Relaxed crystal structures

Rb3OI (Pm-3m), relaxed in r2SCAN:
{"group": "Pm-3m", "cell": {"a": 5.576}, "sites": [["Rb", "3c", 0, 0.5, 0.5], ["I", "1a", 0, 0, 0], ["O", "1b", 0.5, 0.5, 0.5]]}

FrRb3O (Pm-3m), relaxed in r2SCAN:
{"group": "Pm-3m", "cell": {"a": 6.148}, "sites": [["Rb", "3c", 0, 0.5, 0.5], ["Fr", "1a", 0, 0, 0], ["O", "1b", 0.5, 0.5, 0.5]]}

Fr3OI (Pm-3m), relaxed in r2SCAN:
{"group": "Pm-3m", "cell": {"a": 6.015}, "sites": [["Fr", "3c", 0, 0.5, 0.5], ["I", "1a", 0, 0, 0], ["O", "1b", 0.5, 0.5, 0.5]]}

Rb3AuO (P63/mmc), relaxed in r2SCAN:
{"group": "P6_3/mmc", "cell": {"a": 7.472, "c": 6.912}, "sites": [["Rb", "6h", 0.8431, 0.6862, 0.25], ["O", "2a", 0, 0, 0], ["Au", "2c", "1/3", "2/3", 0.25]]}

Rb3AuO (Pnma), relaxed in r2SCAN:
{"group": "Pnma", "cell": {"a": 9.27, "b": 4.287, "c": 16.269}, "sites": [["Rb", "4c", 0.0205, 0.25, 0.0925], ["Rb", "4c", 0.1775, 0.25, 0.4997], ["Rb", "4c", 0.2862, 0.25, 0.798], ["Au", "4c", 0.4162, 0.25, 0.1723], ["O", "4c", 0.167, 0.25, 0.9422]]}
